Relaxed structures from a DFT study of the etch step SF6(g) → F (on 2 Cu) + F (on 3 Cu) + SF4 (on 1 Cu), where the SF4 is held only through its F, with no bond from its S to the surface (SF6 breaking its S-F bond) on bare Cu(111)

They can include metastable forms and reference structures, such as a clean host or a free molecule. Learned potentials proposed many of the starting structures, and made any amorphous part.

A slab (Cu64F6S), relaxed in r2SCAN+rVV10 with the first 32 atoms held:
71
Lattice="10.07 0 0 -5.035 8.7209 0 0 0 25" pbc="T T F"
Cu 0 1.454 6
Cu 2.518 1.454 6
Cu 5.035 1.454 6
Cu 7.553 1.454 6
Cu -1.259 3.634 6
Cu 1.259 3.634 6
Cu 3.776 3.634 6
Cu 6.294 3.634 6
Cu -2.517 5.814 6
Cu 0 5.814 6
Cu 2.517 5.814 6
Cu 5.035 5.814 6
Cu -3.776 7.994 6
Cu -1.259 7.994 6
Cu 1.259 7.994 6
Cu 3.776 7.994 6
Cu 1.259 0.727 8.056
Cu 3.776 0.727 8.056
Cu 6.294 0.727 8.056
Cu 8.811 0.727 8.056
Cu 0 2.907 8.056
Cu 2.517 2.907 8.056
Cu 5.035 2.907 8.056
Cu 7.552 2.907 8.056
Cu -1.259 5.087 8.056
Cu 1.259 5.087 8.056
Cu 3.776 5.087 8.056
Cu 6.294 5.087 8.056
Cu -2.518 7.267 8.056
Cu 0 7.267 8.056
Cu 2.518 7.267 8.056
Cu 5.035 7.267 8.056
Cu 2.509 0.005 10.1
Cu 5.028 0.005 10.1
Cu 7.544 0.005 10.1
Cu 10.061 0.005 10.1
Cu 1.25 2.186 10.1
Cu 3.769 2.186 10.099
Cu 6.287 2.185 10.1
Cu 8.803 2.185 10.1
Cu -0.008 4.365 10.1
Cu 2.51 4.365 10.101
Cu 5.027 4.365 10.1
Cu 7.545 4.364 10.1
Cu -1.267 6.544 10.1
Cu 1.251 6.545 10.101
Cu 3.768 6.545 10.101
Cu 6.286 6.544 10.1
Cu -0.011 1.46 12.135
Cu 2.507 1.462 12.131
Cu 5.027 1.46 12.134
Cu 7.543 1.459 12.138
Cu -1.269 3.64 12.138
Cu 1.248 3.64 12.137
Cu 3.767 3.641 12.137
Cu 6.284 3.64 12.138
Cu -2.528 5.818 12.136
Cu -0.009 5.819 12.137
Cu 2.507 5.82 12.138
Cu 5.025 5.819 12.138
Cu -3.788 7.999 12.132
Cu -1.267 7.999 12.132
Cu 1.25 8 12.138
Cu 3.765 8 12.138
F 2.712 1.319 15.189
F -1.472 7.978 15.228
F -3.681 8.272 15.258
S 2.559 0.066 16.139
F 3.763 0.581 17.009
F 1.555 0.874 17.039
F -2.63 7.537 17.08

A slab (Cu64F6S), relaxed in r2SCAN+rVV10 with the first 32 atoms held:
71
Lattice="10.07 0 0 -5.035 8.7209 0 0 0 25" pbc="T T F"
Cu 0 1.454 6
Cu 2.518 1.454 6
Cu 5.035 1.454 6
Cu 7.553 1.454 6
Cu -1.259 3.634 6
Cu 1.259 3.634 6
Cu 3.776 3.634 6
Cu 6.294 3.634 6
Cu -2.517 5.814 6
Cu 0 5.814 6
Cu 2.517 5.814 6
Cu 5.035 5.814 6
Cu -3.776 7.994 6
Cu -1.259 7.994 6
Cu 1.259 7.994 6
Cu 3.776 7.994 6
Cu 1.259 0.727 8.056
Cu 3.776 0.727 8.056
Cu 6.294 0.727 8.056
Cu 8.811 0.727 8.056
Cu 0 2.907 8.056
Cu 2.517 2.907 8.056
Cu 5.035 2.907 8.056
Cu 7.552 2.907 8.056
Cu -1.259 5.087 8.056
Cu 1.259 5.087 8.056
Cu 3.776 5.087 8.056
Cu 6.294 5.087 8.056
Cu -2.518 7.267 8.056
Cu 0 7.267 8.056
Cu 2.518 7.267 8.056
Cu 5.035 7.267 8.056
Cu 2.508 0.005 10.101
Cu 5.026 0.006 10.101
Cu 7.544 0.005 10.101
Cu 10.061 0.005 10.1
Cu 1.25 2.184 10.1
Cu 3.768 2.185 10.101
Cu 6.285 2.185 10.102
Cu 8.802 2.184 10.1
Cu -0.009 4.365 10.1
Cu 2.509 4.365 10.101
Cu 5.026 4.365 10.101
Cu 7.543 4.366 10.1
Cu -1.269 6.547 10.099
Cu 1.25 6.546 10.1
Cu 3.768 6.546 10.1
Cu 6.284 6.546 10.1
Cu -0.012 1.459 12.138
Cu 2.507 1.46 12.138
Cu 5.023 1.461 12.139
Cu 7.541 1.459 12.138
Cu -1.273 3.638 12.132
Cu 1.248 3.638 12.132
Cu 3.766 3.64 12.139
Cu 6.282 3.641 12.14
Cu -2.531 5.821 12.137
Cu -0.014 5.822 12.129
Cu 2.507 5.821 12.133
Cu 5.024 5.821 12.138
Cu -3.787 8.001 12.138
Cu -1.27 8.001 12.139
Cu 1.247 8.002 12.136
Cu 3.765 8.001 12.138
F -0.227 5.38 15.193
F 1.928 5.949 15.245
F 1.343 3.798 15.259
S 0.989 5.056 16.146
F 0.052 4.162 17.038
F 0.636 6.311 17.024
F 2.205 4.732 17.09
